Relaxed crystal structures

BaGeN2 (Pbca), relaxed in r2SCAN:
{"group": "Pbca", "cell": {"a": 5.529, "b": 11.1, "c": 16.456}, "sites": [["Ba", "8c", 0.1645, 0.2332, 0.1858], ["Ba", "8c", 0.244, 0.0202, 0.5659], ["Ge", "8c", 0.1942, 0.2377, 0.4371], ["Ge", "8c", 0.244, 0.0088, 0.8121], ["N", "8c", 0.063, 0.5251, 0.2187], ["N", "8c", 0.1186, 0.7077, 0.0242], ["N", "8c", 0.1733, 0.1674, 0.8431], ["N", "8c", 0.177, 0.5881, 0.403]]}

Ba7Sr5Mo4N16 (P21), relaxed in r2SCAN:
{"group": "P2_1", "cell": {"a": 10.016, "b": 10.613, "c": 12.015, "beta": 90.1}, "sites": [["Ba", "2a", 0.0509, 0, 0.379], ["Ba", "2a", 0.054, 0.5018, 0.1168], ["Ba", "2a", 0.1228, 0.8022, 0.6436], ["Ba", "2a", 0.3743, 0.7432, 0.3524], ["Ba", "2a", 0.3774, 0.2446, 0.1466], ["Ba", "2a", 0.4391, 0.0455, 0.8841], ["Ba", "2a", 0.4441, 0.5441, 0.616], ["Sr", "2a", 0.1278, 0.3065, 0.863], ["Sr", "2a", 0.2173, 0.3953, 0.3945], ["Sr", "2a", 0.2169, 0.8973, 0.1049], ["Sr", "2a", 0.2833, 0.1491, 0.6057], ["Sr", "2a", 0.2824, 0.6486, 0.8967], ["Mo", "2a", 0.0428, 0.6764, 0.3813], ["Mo", "2a", 0.0472, 0.1752, 0.1119], ["Mo", "2a", 0.4497, 0.3685, 0.8842], ["Mo", "2a", 0.4531, 0.8681, 0.6157], ["N", "2a", 0.05, 0.5417, 0.827], ["N", "2a", 0.0559, 0.0475, 0.6837], ["N", "2a", 0.0679, 0.779, 0.9693], ["N", "2a", 0.0715, 0.2785, 0.5354], ["N", "2a", 0.1207, 0.7778, 0.2729], ["N", "2a", 0.1252, 0.2736, 0.2225], ["N", "2a", 0.1744, 0.6137, 0.4773], ["N", "2a", 0.1784, 0.1164, 0.0145], ["N", "2a", 0.3218, 0.4317, 0.9823], ["N", "2a", 0.3242, 0.9312, 0.5182], ["N", "2a", 0.3641, 0.2678, 0.7793], ["N", "2a", 0.3716, 0.7655, 0.7216], ["N", "2a", 0.4304, 0.2666, 0.4658], ["N", "2a", 0.4325, 0.7655, 0.0358], ["N", "2a", 0.4482, 0.4959, 0.3165], ["N", "2a", 0.4506, 0.9958, 0.1828]]}

Ba3Ca3Mo2N8 (P212121), relaxed in r2SCAN:
{"group": "P2_12_12_1", "cell": {"a": 9.628, "b": 10.256, "c": 11.806}, "sites": [["Ba", "4a", 0.0648, 0.0081, 0.3661], ["Ba", "4a", 0.0709, 0.5168, 0.6285], ["Ba", "4a", 0.1154, 0.7207, 0.8959], ["Ca", "4a", 0.1417, 0.2068, 0.116], ["Ca", "4a", 0.2227, 0.1322, 0.6505], ["Ca", "4a", 0.211, 0.6282, 0.3566], ["Mo", "4a", 0.0486, 0.3453, 0.3601], ["Mo", "4a", 0.0377, 0.8472, 0.6276], ["N", "4a", 0.0546, 0.9834, 0.0809], ["N", "4a", 0.0754, 0.468, 0.9425], ["N", "4a", 0.0792, 0.242, 0.7858], ["N", "4a", 0.0706, 0.739, 0.2226], ["N", "4a", 0.1301, 0.2474, 0.4764], ["N", "4a", 0.1332, 0.7487, 0.5204], ["N", "4a", 0.1837, 0.4058, 0.2605], ["N", "4a", 0.1724, 0.9195, 0.7239]]}

Ba3MoN4 (Pbca), relaxed in r2SCAN:
{"group": "Pbca", "cell": {"a": 10.878, "b": 10.399, "c": 12.173}, "sites": [["Ba", "8c", 0.7788, 0.8002, 0.1192], ["Ba", "8c", 0.9713, 0.8749, 0.857], ["Ba", "8c", 0.8743, 0.9687, 0.3946], ["Mo", "8c", 0.0959, 0.8019, 0.114], ["N", "8c", 0.727, 0.7887, 0.8226], ["N", "8c", 0.9941, 0.8106, 0.5367], ["N", "8c", 0.9964, 0.8791, 0.2186], ["N", "8c", 0.1523, 0.9271, 0.0161]]}

BaZn(CN2)2 (Pbca), relaxed in r2SCAN:
{"group": "Pbca", "cell": {"a": 6.882, "b": 11.915, "c": 11.934}, "sites": [["Ba", "8c", 0.0385, 0.1599, 0.1283], ["Zn", "8c", 0.2217, 0.5816, 0.8753], ["C", "8c", 0.0209, 0.1122, 0.4245], ["C", "8c", 0.0967, 0.6329, 0.6699], ["N", "8c", 0.0086, 0.5809, 0.5973], ["N", "8c", 0.0917, 0.6523, 0.0068], ["N", "8c", 0.132, 0.0763, 0.3519], ["N", "8c", 0.1861, 0.6841, 0.7428]]}
